Relaxed surfaces of NiPSe (P213)

Miller indices refer to the conventional cell with roughly a = 5.7 Å. A slab's termination, or an adsorbate's site, needn't be the most stable one. Unless it was free, the lattice is the bulk crystal's, which may come from another functional.

A (100) slab (8 Ni, 8 P and 8 Se atoms), relaxed in r2SCAN:
24
Lattice="5.6979 0 0 0 5.6979 0 0 0 23.8734" pbc="T T F"
Se 0.744 4.954 6.918
P 2.125 2.005 7.039
Ni 2.896 0.057 7.715
Ni 0.167 2.753 7.827
Se 3.567 3.485 8.067
P 5.087 0.636 8.163
Se 2.164 0.738 9.869
P 0.692 3.583 9.871
Ni 5.632 5.678 10.438
Ni 2.764 2.983 10.638
P 3.507 5.075 11.14
Se 5.019 2.239 11.172
P 2.191 2.226 12.734
Se 0.679 5.088 12.701
Ni 2.934 0.134 13.235
Ni 0.065 2.829 13.436
P 5.006 0.734 14.003
Se 3.534 3.587 14.004
P 0.611 3.485 15.711
Se 2.131 0.636 15.807
Ni 5.531 5.602 16.046
Ni 2.802 2.906 16.158
P 3.573 4.854 16.834
Se 4.954 2.105 16.956

A (210) slab (32 Ni, 32 P and 32 Se atoms), relaxed in r2SCAN:
96
Lattice="11.3958 0 0 0 12.7409 0 0 0 24.2466" pbc="T T F"
Se 3.283 10.504 7.146
Se 8.981 10.504 7.146
Se 1.612 12.325 7.729
Se 7.31 12.325 7.729
P 0.765 5.017 7.91
P 6.462 5.017 7.91
Se 4.761 7.782 7.916
Se 10.459 7.782 7.916
Ni 5.258 11.34 8.031
Ni 10.955 11.34 8.031
P 4.409 0.668 8.282
P 10.107 0.668 8.282
Ni 2.576 8.709 8.458
Ni 8.274 8.709 8.458
P 0.467 9.486 8.548
P 6.165 9.486 8.548
Se 1.916 3.189 8.634
Se 7.614 3.189 8.634
P 1.909 6.652 8.749
P 7.607 6.652 8.749
Ni 0.49 1.391 9.519
Ni 6.188 1.391 9.519
Ni 5.62 6.251 9.655
Ni 11.318 6.251 9.655
Ni 2.743 0.061 9.753
Ni 8.441 0.061 9.753
P 4.879 12.389 10.175
P 10.577 12.389 10.175
Se 3.356 5.925 10.384
Se 9.054 5.925 10.384
Se 4.829 2.959 10.593
Se 10.527 2.959 10.593
P 3.379 9.275 10.551
P 9.077 9.275 10.551
Ni 5.494 10.16 10.7
Ni 11.192 10.16 10.7
Ni 2.568 3.754 10.957
Ni 8.266 3.754 10.957
Se 2.03 11.041 11.142
Se 7.727 11.041 11.142
P 2.006 1.572 11.189
P 7.704 1.572 11.189
P 0.482 4.702 11.203
P 6.18 4.702 11.203
Se 0.517 7.957 11.245
Se 6.215 7.957 11.245
Ni 5.627 1.231 12.14
Ni 11.325 1.231 12.14
Ni 2.778 7.688 12.106
Ni 8.476 7.688 12.106
Se 3.366 0.961 13.001
Se 9.064 0.961 13.001
P 3.331 4.217 13.043
P 9.029 4.217 13.043
P 4.855 7.346 13.058
P 10.553 7.346 13.058
Se 4.878 10.618 13.105
Se 10.576 10.618 13.105
Ni 5.417 5.165 13.29
Ni 11.115 5.165 13.29
Ni 2.645 11.5 13.547
Ni 8.343 11.5 13.547
Se 1.98 5.96 13.653
Se 7.678 5.96 13.653
P 0.53 12.385 13.695
P 6.228 12.385 13.695
Se 0.507 2.993 13.863
Se 6.205 2.993 13.863
P 2.03 9.27 14.072
P 7.728 9.27 14.072
Ni 5.592 8.858 14.493
Ni 11.29 8.858 14.493
Ni 2.771 2.668 14.592
Ni 8.469 2.668 14.592
Ni 3.339 7.527 14.728
Ni 9.037 7.527 14.728
P 4.758 2.267 15.497
P 10.456 2.267 15.497
Se 4.765 5.73 15.613
Se 10.463 5.73 15.613
P 3.316 12.173 15.699
P 9.014 12.173 15.699
Ni 5.425 0.21 15.789
Ni 11.123 0.21 15.789
P 1.56 8.25 15.964
P 7.258 8.25 15.964
Ni 2.409 10.32 16.215
Ni 8.107 10.32 16.215
Se 1.912 1.136 16.331
Se 7.61 1.136 16.331
P 3.613 3.902 16.337
P 9.311 3.902 16.337
Se 4.461 9.335 16.517
Se 10.159 9.335 16.517
Se 0.434 11.155 17.101
Se 6.132 11.155 17.101

A (201) slab (16 Ni, 16 P and 16 Se atoms), relaxed in r2SCAN with the first 19 atoms held:
48
Lattice="5.6979 0 0 0 12.7409 0 0 0 24.0841" pbc="T T F"
P 0.663 0.889 10.131
Ni 2.766 0.037 10.538
Ni 0.083 6.26 10.464
Se 5.025 11.838 10.728
Se 0.673 8.618 10.798
Se 3.522 6.672 11.331
Se 2.176 3.451 11.4
Ni 5.615 2.511 11.591
Ni 2.932 9.029 11.664
P 3.512 1.659 11.998
P 2.186 11.17 12.086
P 5.035 9.215 12.59
P 0.663 5.985 12.679
Ni 0.083 11.356 13.012
Ni 2.766 5.133 13.086
Se 0.673 0.973 13.346
Se 5.025 4.193 13.277
Se 2.176 8.548 13.948
Se 3.522 11.768 13.879
P 1.362 12.601 6.84
P 5.227 11.756 7.37
P 0.866 8.492 7.774
Ni 0.013 1.102 8.1
Se 0.775 3.397 8.136
Se 5.023 6.816 8.093
Ni 2.827 7.659 8.35
Se 3.514 1.598 8.669
Se 2.191 11.203 8.826
Ni 0.032 10.19 9.071
Ni 2.928 3.834 9.241
P 3.611 9.4 9.32
P 2.18 5.939 9.535
P 5.083 4.068 9.877
Ni 2.948 1.425 14.216
Ni 5.582 7.564 14.193
P 3.478 6.735 14.481
P 2.216 3.483 14.608
P 5.049 1.701 15.16
P 0.68 10.906 15.307
Ni 0.227 3.75 15.383
Ni 2.859 10.25 15.469
Ni 2.62 5.21 15.753
Se 4.994 9.189 15.927
Se 0.559 6.127 16.159
Ni 5.664 12.688 16.312
Se 2.151 0.841 16.585
P 3.673 11.853 16.784
Se 4.417 4.6 16.959
